Relaxed structures from a DFT study of P on O's site at the inversion domain boundary of the type IDB* on (10-10) in ZnO (P63mc)

They can include metastable forms and reference structures, such as a clean host or a free molecule. Learned potentials proposed many of the starting structures, and made any amorphous part.

A guest at one site (O143PZn144, charge -1), relaxed in r2SCAN:
288
Lattice="9.7068 0 0 0 10.4233 0 0 0 33.7427" pbc="T T T"
O 0 8.374 0.837
O 3.236 8.374 0.837
O 6.471 8.372 0.816
Zn 6.471 10.347 0.81
O 0.006 3.162 0.86
O 3.23 3.162 0.86
O 6.471 3.162 0.851
Zn 0.003 5.138 0.871
Zn 3.233 5.138 0.871
Zn 6.471 5.135 0.859
Zn 0.01 10.352 0.859
Zn 3.226 10.352 0.859
O 4.866 0.566 1.72
O 8.077 0.566 1.72
O 1.618 0.551 1.784
Zn 1.618 2.524 1.82
Zn 4.852 2.54 1.807
Zn 8.091 2.54 1.807
O 1.618 5.771 1.786
O 4.857 5.76 1.78
O 8.086 5.76 1.78
Zn 4.861 7.734 1.763
Zn 8.082 7.735 1.763
Zn 1.618 7.751 1.785
O 1.618 8.394 3.629
O 4.873 8.372 3.606
O 8.07 8.373 3.606
Zn 4.888 10.346 3.584
Zn 8.055 10.346 3.584
O 1.618 3.144 3.674
O 4.855 3.161 3.66
O 8.088 3.161 3.66
Zn 1.618 5.117 3.668
Zn 4.862 5.134 3.671
Zn 8.081 5.134 3.671
Zn 1.618 10.379 3.7
O 3.301 0.581 4.491
O 9.642 0.581 4.491
Zn 3.242 7.723 4.527
Zn 9.701 7.723 4.527
O 6.472 0.558 4.551
Zn 6.472 2.535 4.606
O -0.001 5.755 4.561
O 3.237 5.755 4.561
O 6.472 5.776 4.596
Zn 6.472 7.75 4.585
Zn 3.238 2.553 4.652
Zn 9.705 2.553 4.652
Zn 3.452 10.304 6.344
Zn 9.491 10.304 6.344
O 3.338 8.292 6.369
O 9.605 8.292 6.369
O 6.472 8.395 6.441
Zn 6.472 10.37 6.441
O 6.471 3.192 6.456
O 0.006 3.283 6.476
O 3.23 3.283 6.476
Zn 6.472 5.161 6.488
Zn 0.024 5.263 6.496
Zn 3.213 5.263 6.496
O 4.938 0.61 7.388
O 8.006 0.61 7.388
Zn 1.618 2.585 7.419
Zn 4.831 2.626 7.378
Zn 8.112 2.627 7.378
O 4.871 5.759 7.426
O 8.072 5.759 7.426
O 1.618 5.927 7.384
Zn 4.878 7.779 7.392
Zn 8.065 7.779 7.392
Zn 1.618 8.068 7.396
P 1.618 0.283 7.498
Zn 4.824 0.635 9.349
Zn 8.118 0.635 9.349
Zn 1.618 5.868 9.339
O 4.847 2.674 9.36
O 8.095 2.674 9.36
Zn 4.856 5.859 9.385
Zn 8.087 5.859 9.385
O 1.618 7.864 9.404
O 4.852 7.895 9.362
O 8.091 7.895 9.362
O 1.618 2.791 9.453
Zn 1.618 0.754 9.662
O 6.471 0.069 10.285
Zn 3.268 3.316 10.301
Zn 6.471 3.265 10.253
Zn 9.674 3.316 10.301
O 3.239 5.292 10.306
O 6.471 5.254 10.307
O 9.704 5.292 10.306
Zn 0.012 8.53 10.262
Zn 3.223 8.53 10.262
Zn 6.471 8.517 10.258
O 3.301 0.075 10.442
O 9.641 0.075 10.442
Zn 6.471 0.698 12.14
O 3.246 2.698 12.202
O 6.471 2.678 12.161
O 9.696 2.698 12.202
Zn 0.002 5.934 12.155
Zn 3.233 5.934 12.155
Zn 6.471 5.921 12.152
O 3.239 7.903 12.172
O 6.471 7.894 12.153
O 9.703 7.903 12.172
Zn 3.269 0.727 12.267
Zn 9.673 0.727 12.267
O 1.618 0.087 13.145
Zn 1.618 3.326 13.09
Zn 4.871 3.322 13.096
Zn 8.071 3.322 13.096
O 1.618 5.302 13.103
O 4.855 5.298 13.101
O 8.087 5.298 13.101
Zn 1.618 8.531 13.077
Zn 4.858 8.524 13.08
Zn 8.084 8.524 13.08
O 4.892 0.074 13.154
O 8.05 0.074 13.154
Zn 1.618 0.716 14.994
Zn 4.868 0.714 14.993
Zn 8.073 0.714 14.993
O 1.618 2.693 14.978
O 4.859 2.692 14.98
O 8.083 2.692 14.98
Zn 1.618 5.928 14.955
Zn 4.853 5.924 14.955
Zn 8.088 5.924 14.955
O 1.618 7.904 14.968
O 4.856 7.898 14.969
O 8.086 7.898 14.969
O 3.241 0.082 15.918
O 6.471 0.075 15.942
O 9.701 0.082 15.918
Zn 3.237 3.319 15.889
Zn 6.471 3.321 15.902
Zn 9.705 3.319 15.889
O 0 5.295 15.899
O 3.235 5.296 15.899
O 6.471 5.296 15.903
Zn 3.237 8.528 15.882
Zn 6.471 8.524 15.89
Zn 9.705 8.528 15.882
Zn 3.237 0.707 17.772
Zn 6.471 0.708 17.789
Zn 9.705 0.707 17.772
O 3.236 2.684 17.768
O 6.471 2.685 17.777
O 9.706 2.684 17.768
Zn 0 5.919 17.756
Zn 3.235 5.919 17.756
Zn 6.471 5.918 17.76
O -0.001 7.895 17.762
O 3.236 7.895 17.762
O 6.471 7.893 17.769
O 1.617 0.074 18.704
O 4.85 0.073 18.713
O 8.092 0.073 18.713
Zn 1.617 3.311 18.686
Zn 4.85 3.312 18.691
Zn 8.091 3.312 18.691
O 1.617 5.287 18.695
O 4.852 5.287 18.697
O 8.09 5.287 18.697
Zn 1.617 8.521 18.682
Zn 4.852 8.52 18.685
Zn 8.09 8.52 18.685
Zn 1.617 0.694 20.566
Zn 4.852 0.694 20.572
Zn 8.09 0.694 20.572
O 1.617 2.671 20.558
O 4.852 2.671 20.562
O 8.089 2.671 20.562
Zn 1.617 5.905 20.558
Zn 4.853 5.905 20.561
Zn 8.089 5.905 20.561
O 1.617 7.882 20.555
O 4.853 7.882 20.558
O 8.089 7.882 20.558
O 0.001 0.06 21.496
O 3.233 0.06 21.496
O 6.471 0.06 21.497
Zn 0.001 3.3 21.478
Zn 3.234 3.3 21.478
Zn 6.471 3.3 21.479
O 0 5.273 21.491
O 3.234 5.273 21.491
O 6.471 5.273 21.491
Zn 0 8.51 21.474
Zn 3.234 8.51 21.474
Zn 6.471 8.51 21.475
O 0 2.647 23.346
O 3.235 2.647 23.346
O 6.471 2.647 23.346
O -0.001 7.857 23.342
O 3.235 7.857 23.342
O 6.471 7.857 23.343
Zn 0 0.667 23.372
Zn 3.235 0.667 23.372
Zn 6.471 0.667 23.372
Zn 0 5.878 23.368
Zn 3.235 5.878 23.368
Zn 6.471 5.878 23.369
Zn 1.617 8.451 24.249
O 1.617 0.056 24.274
O 4.853 0.056 24.275
O 8.089 0.056 24.275
Zn 1.617 3.24 24.254
Zn 4.853 3.24 24.255
Zn 8.089 3.24 24.255
O 1.617 5.269 24.275
O 4.853 5.269 24.276
O 8.089 5.269 24.276
Zn 4.853 8.452 24.25
Zn 8.089 8.452 24.25
O 1.618 3.179 26.219
O 4.853 3.179 26.22
O 8.089 3.179 26.22
Zn 1.618 5.206 26.243
Zn 4.853 5.206 26.244
Zn 8.089 5.206 26.244
O 1.618 8.389 26.214
O 4.853 8.389 26.215
O 8.089 8.389 26.215
Zn 1.618 10.417 26.241
Zn 4.853 10.418 26.242
Zn 8.088 10.418 26.242
O 0 0.591 27.143
O 3.235 0.591 27.143
O 6.471 0.591 27.146
Zn 0 2.57 27.129
Zn 3.235 2.57 27.129
Zn 6.471 2.57 27.131
O 0 5.801 27.149
O 3.235 5.801 27.149
O 6.471 5.801 27.15
Zn 0 7.78 27.122
Zn 3.235 7.78 27.122
Zn 6.471 7.78 27.124
O 0.001 3.178 29.003
O 3.235 3.178 29.003
O 6.471 3.177 29.005
Zn 0.001 5.15 29.02
Zn 3.234 5.15 29.02
Zn 6.471 5.15 29.021
O 0.002 8.389 28.995
O 3.234 8.389 28.995
O 6.471 8.39 28.997
Zn 0.002 10.362 29.013
Zn 3.233 10.362 29.013
Zn 6.471 10.364 29.017
O 1.618 0.57 29.928
O 4.85 0.57 29.923
O 8.092 0.57 29.923
Zn 1.618 2.547 29.941
Zn 4.852 2.547 29.939
Zn 8.09 2.547 29.939
O 1.618 5.779 29.938
O 4.852 5.779 29.935
O 8.09 5.779 29.935
Zn 1.618 7.756 29.93
Zn 4.852 7.756 29.925
Zn 8.091 7.756 29.925
O 1.618 3.167 31.8
O 4.85 3.167 31.799
O 8.093 3.167 31.799
Zn 1.618 5.142 31.814
Zn 4.85 5.141 31.81
Zn 8.093 5.142 31.81
O 1.618 8.378 31.788
O 4.849 8.379 31.783
O 8.094 8.379 31.783
Zn 1.618 10.355 31.803
Zn 4.844 10.356 31.797
Zn 8.098 10.356 31.797
O 0.003 0.561 32.719
O 3.232 0.561 32.719
O 6.471 0.565 32.685
Zn 0.002 2.537 32.748
Zn 3.234 2.537 32.748
Zn 6.471 2.54 32.739
O 0 5.77 32.732
O 3.235 5.77 32.732
O 6.471 5.768 32.722
Zn 0.001 7.747 32.728
Zn 3.235 7.747 32.728
Zn 6.471 7.743 32.709

A guest at one site (O143PZn144, charge -1), relaxed in r2SCAN:
288
Lattice="9.7068 0 0 0 10.4233 0 0 0 33.7427" pbc="T T T"
O 0 3.211 0.81
O 3.267 3.214 0.809
O 6.439 3.214 0.809
O 3.241 8.417 0.847
O 6.465 8.417 0.847
Zn 0 5.189 0.87
Zn 3.241 5.189 0.874
Zn 6.465 5.189 0.874
O -0.001 8.418 0.855
Zn 0 10.395 0.864
Zn 3.248 10.392 0.854
Zn 6.458 10.392 0.854
Zn 1.64 2.587 1.718
Zn 8.066 2.587 1.718
O 1.628 0.61 1.751
O 4.853 0.607 1.787
O 8.078 0.61 1.751
Zn 4.853 2.59 1.813
O 1.62 5.819 1.776
O 4.853 5.82 1.799
O 8.085 5.819 1.776
Zn 1.621 7.79 1.801
Zn 4.853 7.797 1.812
Zn 8.085 7.79 1.801
O 1.661 3.232 3.544
O 8.045 3.231 3.544
Zn 1.66 0 3.64
Zn 8.046 0 3.64
O 1.658 8.454 3.638
O 8.047 8.454 3.638
O 4.853 3.215 3.663
Zn 1.584 5.205 3.684
Zn 4.853 5.188 3.688
Zn 8.122 5.204 3.684
O 4.853 8.439 3.661
Zn 4.853 10.422 3.677
Zn -0.001 2.54 4.407
O -0.001 0.541 4.509
O -0.001 5.993 4.519
O 3.243 0.648 4.6
O 6.463 0.648 4.6
Zn 3.208 2.636 4.618
Zn 6.498 2.636 4.618
O 3.227 5.811 4.598
O 6.479 5.811 4.598
Zn 3.238 7.783 4.604
Zn 6.468 7.783 4.604
Zn -0.001 7.952 4.587
O 3.277 8.46 6.447
O 6.428 8.46 6.447
Zn 3.278 0.003 6.464
Zn 6.427 0.003 6.464
Zn 0 0.169 6.475
O 3.303 3.234 6.492
O 6.402 3.234 6.492
P -0.001 3.264 6.501
Zn 3.192 5.208 6.5
Zn 6.513 5.208 6.5
Zn -0.001 5.486 6.464
O -0.001 8.56 6.461
O 4.853 0.615 7.441
O 4.853 5.787 7.395
O 1.665 6.029 7.377
O 8.041 6.029 7.377
Zn 4.853 7.8 7.38
Zn 1.625 8.033 7.41
Zn 8.08 8.033 7.41
O 1.68 0.446 7.485
O 8.026 0.446 7.485
Zn 1.787 2.512 7.522
Zn 7.918 2.511 7.522
Zn 4.853 2.643 7.452
Zn 1.613 5.883 9.315
Zn 8.093 5.883 9.315
Zn 1.63 0.532 9.437
Zn 8.077 0.532 9.437
Zn 4.853 0.624 9.397
O 4.853 2.657 9.424
Zn 4.853 5.809 9.351
O 4.853 7.839 9.365
O 1.62 7.921 9.399
O 8.086 7.921 9.399
O 1.68 2.547 9.501
O 8.026 2.547 9.501
Zn 0 3.228 10.206
O 0 5.227 10.239
Zn 3.25 3.268 10.345
Zn 6.456 3.268 10.346
O 3.217 5.248 10.281
O 6.49 5.248 10.281
Zn 3.26 8.45 10.294
Zn 6.446 8.45 10.294
Zn 0 8.455 10.318
O 0 0.002 10.358
O 3.272 10.421 10.353
O 6.434 10.421 10.353
Zn 0 5.84 12.113
Zn 3.232 5.872 12.147
Zn 6.475 5.872 12.147
Zn 0 0.692 12.185
Zn 3.243 0.665 12.189
Zn 6.464 0.665 12.189
O 3.249 2.637 12.226
O 6.458 2.637 12.226
O 0 2.66 12.157
O 0 7.817 12.192
O 3.239 7.842 12.186
O 6.467 7.842 12.186
O 1.616 0.031 13.114
O 4.853 0.028 13.135
O 8.091 0.031 13.114
Zn 1.608 3.266 13.088
Zn 4.853 3.277 13.135
Zn 8.099 3.266 13.088
O 1.614 5.244 13.086
O 8.093 5.244 13.086
O 4.853 5.253 13.093
Zn 1.615 8.477 13.085
Zn 4.853 8.478 13.099
Zn 8.091 8.477 13.085
Zn 1.615 5.879 14.939
Zn 8.092 5.879 14.939
Zn 1.618 0.666 14.965
Zn 4.853 0.668 14.981
Zn 8.089 0.666 14.966
O 1.614 2.643 14.973
O 4.853 2.643 15.006
O 8.093 2.643 14.973
Zn 4.853 5.88 14.952
O 1.618 7.855 14.97
O 4.853 7.854 14.98
O 8.089 7.855 14.97
O 0 0.038 15.906
O 3.232 0.038 15.911
O 6.475 0.038 15.911
Zn 0 3.276 15.89
Zn 3.226 3.277 15.896
Zn 6.481 3.277 15.896
O 0 5.253 15.89
O 3.232 5.254 15.89
O 6.475 5.254 15.89
Zn 0 8.484 15.884
Zn 3.233 8.485 15.889
Zn 6.474 8.485 15.889
Zn 0 5.882 17.748
Zn 3.234 5.881 17.749
Zn 6.473 5.881 17.749
Zn 0 0.67 17.76
Zn 3.234 0.67 17.765
Zn 6.473 0.671 17.765
O 0 2.647 17.766
O 3.233 2.647 17.771
O 6.474 2.647 17.771
O 0 7.858 17.762
O 3.235 7.857 17.765
O 6.472 7.857 17.765
O 1.616 0.04 18.699
O 4.853 0.041 18.698
O 8.091 0.04 18.699
Zn 1.615 3.278 18.687
Zn 4.853 3.277 18.683
Zn 8.092 3.278 18.688
O 1.617 5.254 18.689
O 4.853 5.254 18.687
O 8.09 5.254 18.689
Zn 1.617 8.487 18.683
Zn 4.853 8.487 18.683
Zn 8.09 8.487 18.683
Zn 1.617 0.667 20.561
Zn 4.853 0.667 20.56
Zn 8.09 0.667 20.561
O 1.617 2.644 20.557
O 4.853 2.644 20.555
O 8.09 2.644 20.557
Zn 1.618 5.879 20.553
Zn 4.853 5.878 20.551
Zn 8.089 5.879 20.553
O 1.618 7.856 20.555
O 4.853 7.855 20.555
O 8.089 7.856 20.555
O 0 0.036 21.489
O 3.236 0.037 21.488
O 6.471 0.037 21.488
Zn 0 3.277 21.475
Zn 3.236 3.276 21.473
Zn 6.471 3.276 21.473
O 0 5.25 21.484
O 3.236 5.249 21.483
O 6.471 5.249 21.483
Zn 0 8.487 21.474
Zn 3.236 8.487 21.474
Zn 6.471 8.487 21.474
O 0 2.629 23.341
O 3.235 2.629 23.34
O 6.471 2.629 23.34
O 0 7.841 23.342
O 3.236 7.842 23.341
O 6.471 7.842 23.341
Zn 0 0.65 23.365
Zn 3.235 0.65 23.365
Zn 6.471 0.65 23.365
Zn 0 5.863 23.361
Zn 3.236 5.862 23.36
Zn 6.471 5.862 23.36
Zn 1.618 3.228 24.248
Zn 4.853 3.228 24.247
Zn 8.089 3.228 24.248
O 1.618 0.042 24.269
O 4.853 0.042 24.269
O 8.089 0.042 24.269
O 1.618 5.256 24.266
O 4.853 5.256 24.266
O 8.089 5.256 24.266
Zn 1.618 8.437 24.252
Zn 4.853 8.437 24.252
Zn 8.089 8.437 24.252
O 1.616 3.176 26.21
O 4.853 3.176 26.209
O 8.09 3.176 26.21
Zn 1.617 5.204 26.237
Zn 4.853 5.204 26.237
Zn 8.09 5.204 26.237
O 1.617 8.386 26.216
O 4.853 8.386 26.216
O 8.09 8.386 26.216
Zn 1.616 10.414 26.239
Zn 4.853 10.414 26.238
Zn 8.09 10.414 26.239
O 0 0.592 27.142
O 3.235 0.591 27.138
O 6.472 0.591 27.138
Zn 0 2.571 27.124
Zn 3.234 2.57 27.118
Zn 6.472 2.57 27.118
O 0 5.803 27.142
O 3.235 5.803 27.139
O 6.471 5.803 27.139
Zn 0 7.782 27.131
Zn 3.235 7.782 27.128
Zn 6.472 7.782 27.129
O 0 3.191 28.991
O 3.233 3.192 28.984
O 6.473 3.192 28.984
Zn 0 5.165 29.02
Zn 3.234 5.165 29.017
Zn 6.472 5.165 29.017
O 0 8.401 29
O 3.234 8.401 28.998
O 6.473 8.401 28.998
Zn 0 10.374 29.018
Zn 3.233 10.374 29.014
Zn 6.473 10.374 29.014
O 1.618 0.586 29.927
O 4.853 0.585 29.919
O 8.088 0.586 29.927
Zn 1.619 2.564 29.925
Zn 4.853 2.563 29.912
Zn 8.087 2.564 29.925
O 1.618 5.798 29.931
O 4.853 5.799 29.925
O 8.088 5.798 29.931
Zn 1.617 7.775 29.94
Zn 4.853 7.775 29.934
Zn 8.089 7.775 29.94
O 1.622 3.197 31.778
O 4.853 3.201 31.76
O 8.084 3.197 31.778
Zn 1.619 5.174 31.814
Zn 4.853 5.176 31.808
Zn 8.087 5.174 31.814
O 1.617 8.407 31.796
O 4.853 8.406 31.789
O 8.089 8.407 31.796
Zn 1.618 10.383 31.808
Zn 4.853 10.38 31.797
Zn 8.088 10.383 31.808
O 0 0.591 32.718
O 3.24 0.593 32.714
O 6.466 0.593 32.714
Zn 0 2.569 32.709
Zn 3.247 2.571 32.712
Zn 6.459 2.571 32.712
O 0 5.808 32.722
O 3.238 5.806 32.726
O 6.468 5.806 32.726
Zn 0 7.784 32.746
Zn 3.237 7.781 32.741
Zn 6.469 7.781 32.741

A guest at one site (O143PZn144, charge -1), relaxed in r2SCAN:
288
Lattice="9.7068 0 0 0 10.4233 0 0 0 33.7427" pbc="T T T"
O 0 8.446 0.834
O 3.256 8.411 0.815
O 6.451 8.411 0.815
Zn 3.273 10.386 0.779
Zn 6.433 10.386 0.779
Zn 0 0.01 0.894
O 0 3.187 0.874
O 3.237 3.2 0.851
O 6.47 3.2 0.851
Zn 0 5.16 0.868
Zn 3.238 5.17 0.867
Zn 6.469 5.17 0.867
O 1.688 0.612 1.685
O 4.853 0.601 1.745
O 8.018 0.612 1.685
O 1.618 5.828 1.749
O 8.089 5.828 1.749
Zn 1.622 7.796 1.742
Zn 8.085 7.796 1.742
Zn 4.853 2.581 1.806
O 4.853 5.801 1.796
Zn 4.853 7.776 1.789
Zn 1.623 2.583 1.851
Zn 8.084 2.584 1.851
O 1.666 3.379 3.639
O 8.041 3.379 3.639
O 1.687 8.33 3.615
O 8.019 8.33 3.614
O 4.853 8.418 3.64
Zn 1.779 10.33 3.555
Zn 7.927 10.33 3.555
Zn 4.853 10.394 3.618
O 4.853 3.201 3.666
Zn 4.853 5.167 3.678
Zn 1.624 5.34 3.669
Zn 8.083 5.34 3.669
P 0 0.63 4.636
O 3.315 0.616 4.593
O 6.392 0.616 4.593
Zn 3.2 2.585 4.579
Zn 6.508 2.585 4.579
Zn 0 2.851 4.609
O 3.268 5.821 4.638
O 6.439 5.821 4.638
O 0 5.926 4.62
Zn 3.269 7.785 4.623
Zn 6.438 7.785 4.622
Zn 0 7.965 4.608
Zn 3.213 0.014 6.463
Zn 6.495 0.014 6.463
O 3.221 3.183 6.48
O 6.486 3.182 6.48
Zn 3.24 5.16 6.495
Zn 6.467 5.16 6.495
Zn 0 5.327 6.509
O 3.246 8.446 6.48
O 6.461 8.446 6.48
O 0 3.363 6.56
O 0 8.325 6.576
Zn 0 10.319 6.725
O 4.854 0.566 7.409
Zn 1.581 2.581 7.382
Zn 4.854 2.583 7.364
Zn 8.126 2.58 7.382
O 1.658 5.805 7.437
O 4.854 5.796 7.414
O 8.049 5.805 7.437
Zn 1.666 7.82 7.42
Zn 4.854 7.832 7.39
Zn 8.041 7.82 7.42
O 1.67 0.558 7.541
O 8.037 0.558 7.541
Zn 4.853 0.616 9.358
O 1.617 2.676 9.387
O 4.853 2.652 9.357
O 8.089 2.676 9.387
Zn 1.623 5.831 9.387
Zn 4.853 5.836 9.367
Zn 8.083 5.83 9.387
O 1.627 7.864 9.403
O 4.853 7.867 9.372
O 8.08 7.864 9.403
Zn 1.642 0.654 9.47
Zn 8.065 0.654 9.47
O 0 0.034 10.342
O 3.267 0.028 10.349
O 6.44 0.028 10.349
Zn 0 3.274 10.275
Zn 3.247 3.263 10.265
Zn 6.46 3.263 10.265
O 3.246 5.243 10.311
O 6.461 5.243 10.311
O 0 5.254 10.312
Zn 0 8.477 10.273
Zn 3.245 8.476 10.286
Zn 6.462 8.476 10.286
Zn 0 0.681 12.191
Zn 3.248 0.682 12.191
Zn 6.458 0.682 12.19
O 0 2.654 12.173
O 3.239 2.655 12.167
O 6.467 2.655 12.167
Zn 0 5.895 12.165
Zn 3.238 5.887 12.163
Zn 6.468 5.887 12.163
O 0 7.867 12.174
O 3.24 7.859 12.179
O 6.467 7.859 12.179
O 1.623 0.048 13.114
O 4.853 0.043 13.134
O 8.084 0.048 13.114
Zn 1.62 3.283 13.08
Zn 4.853 3.284 13.086
Zn 8.086 3.283 13.08
O 1.618 5.26 13.1
O 4.853 5.259 13.107
O 8.088 5.26 13.1
Zn 1.619 8.494 13.084
Zn 4.853 8.491 13.095
Zn 8.087 8.494 13.084
Zn 1.619 0.681 14.967
Zn 4.853 0.683 14.981
Zn 8.087 0.681 14.967
O 1.619 2.658 14.963
O 4.853 2.659 14.968
O 8.088 2.658 14.963
Zn 1.618 5.892 14.955
Zn 4.853 5.891 14.961
Zn 8.088 5.892 14.955
O 1.618 7.868 14.966
O 4.853 7.866 14.975
O 8.088 7.868 14.966
O 0 0.051 15.9
O 3.233 0.05 15.908
O 6.474 0.05 15.908
Zn 0 3.287 15.881
Zn 3.234 3.287 15.886
Zn 6.472 3.287 15.886
O 0 5.263 15.894
O 3.234 5.263 15.897
O 6.472 5.263 15.897
Zn 0 8.497 15.883
Zn 3.234 8.497 15.887
Zn 6.473 8.497 15.887
Zn 0 0.679 17.759
Zn 3.234 0.68 17.765
Zn 6.472 0.68 17.765
O 0 2.656 17.756
O 3.235 2.656 17.759
O 6.471 2.656 17.759
Zn 0 5.89 17.754
Zn 3.235 5.89 17.757
Zn 6.471 5.89 17.757
O 0 7.867 17.757
O 3.235 7.866 17.761
O 6.471 7.866 17.761
O 1.616 0.047 18.693
O 4.853 0.048 18.694
O 8.09 0.048 18.693
Zn 1.616 3.284 18.682
Zn 4.853 3.284 18.683
Zn 8.09 3.284 18.682
O 1.617 5.26 18.689
O 4.853 5.26 18.69
O 8.09 5.26 18.69
Zn 1.616 8.494 18.682
Zn 4.853 8.494 18.682
Zn 8.09 8.494 18.682
O 1.618 7.859 20.55
O 8.089 7.859 20.55
Zn 1.617 0.671 20.558
Zn 4.853 0.671 20.559
Zn 8.089 0.671 20.558
O 1.618 2.648 20.55
O 4.853 2.648 20.551
O 8.089 2.648 20.55
Zn 1.617 5.882 20.556
Zn 4.853 5.882 20.557
Zn 8.089 5.882 20.556
O 4.853 7.859 20.55
O 0 0.038 21.481
O 3.235 0.039 21.482
O 6.471 0.039 21.482
Zn 0 3.278 21.473
Zn 3.235 3.277 21.473
Zn 6.471 3.277 21.473
O 0 5.25 21.482
O 3.235 5.25 21.482
O 6.471 5.25 21.482
Zn 0 8.489 21.471
Zn 3.235 8.488 21.472
Zn 6.471 8.489 21.472
O 0 2.629 23.337
O 3.236 2.629 23.338
O 6.471 2.629 23.338
O 0 7.838 23.334
O 3.236 7.838 23.335
O 6.471 7.838 23.335
Zn 0 0.65 23.36
Zn 3.236 0.649 23.362
Zn 6.471 0.649 23.362
Zn 0 5.859 23.363
Zn 3.236 5.859 23.364
Zn 6.471 5.859 23.364
Zn 1.617 8.433 24.245
Zn 4.853 8.435 24.247
Zn 8.089 8.433 24.245
O 1.617 0.038 24.258
O 4.853 0.039 24.261
O 8.089 0.038 24.258
Zn 1.617 3.223 24.252
Zn 4.853 3.223 24.253
Zn 8.089 3.223 24.252
O 1.617 5.252 24.266
O 4.853 5.251 24.267
O 8.089 5.252 24.266
O 1.617 3.172 26.212
O 4.853 3.172 26.214
O 8.09 3.172 26.212
Zn 1.617 5.198 26.239
Zn 4.853 5.198 26.24
Zn 8.09 5.198 26.239
O 1.616 8.382 26.206
O 4.853 8.383 26.208
O 8.091 8.382 26.206
Zn 1.615 10.411 26.229
Zn 4.853 10.412 26.234
Zn 8.091 10.411 26.229
O 0 0.589 27.13
O 3.232 0.589 27.124
O 6.474 0.589 27.124
Zn 0 2.568 27.132
Zn 3.234 2.568 27.13
Zn 6.473 2.568 27.13
O 0 5.799 27.141
O 3.235 5.799 27.138
O 6.472 5.799 27.138
Zn 0 7.777 27.123
Zn 3.234 7.777 27.119
Zn 6.473 7.777 27.119
O 0 3.187 28.998
O 3.231 3.187 28.996
O 6.476 3.187 28.996
Zn 0 5.16 29.02
Zn 3.232 5.159 29.017
Zn 6.475 5.159 29.017
O 0 8.398 28.989
O 3.231 8.398 28.984
O 6.476 8.398 28.985
Zn 0 10.372 29.007
Zn 3.226 10.372 29.001
Zn 6.481 10.372 29.001
O 1.614 0.584 29.915
O 4.853 0.588 29.88
O 8.092 0.584 29.915
Zn 1.616 2.561 29.945
Zn 4.853 2.563 29.934
Zn 8.091 2.561 29.945
O 1.617 5.795 29.93
O 4.853 5.792 29.92
O 8.089 5.795 29.93
Zn 1.617 7.772 29.93
Zn 4.853 7.767 29.911
Zn 8.09 7.772 29.93
Zn 4.853 10.375 31.749
O 1.612 3.194 31.798
O 4.853 3.193 31.787
O 8.095 3.194 31.798
Zn 1.615 5.169 31.814
Zn 4.853 5.165 31.803
Zn 8.092 5.169 31.814
O 1.618 8.404 31.783
O 4.853 8.399 31.763
O 8.089 8.404 31.783
Zn 1.607 10.383 31.8
Zn 8.1 10.383 31.8
O 0 0.591 32.719
O 3.249 0.598 32.656
O 6.458 0.598 32.656
Zn 3.235 2.573 32.744
Zn 6.472 2.573 32.744
O 0 5.806 32.727
O 3.239 5.795 32.721
O 6.468 5.795 32.721
Zn 0 7.785 32.736
Zn 3.241 7.769 32.713
Zn 6.466 7.769 32.713
Zn 0 2.565 32.762
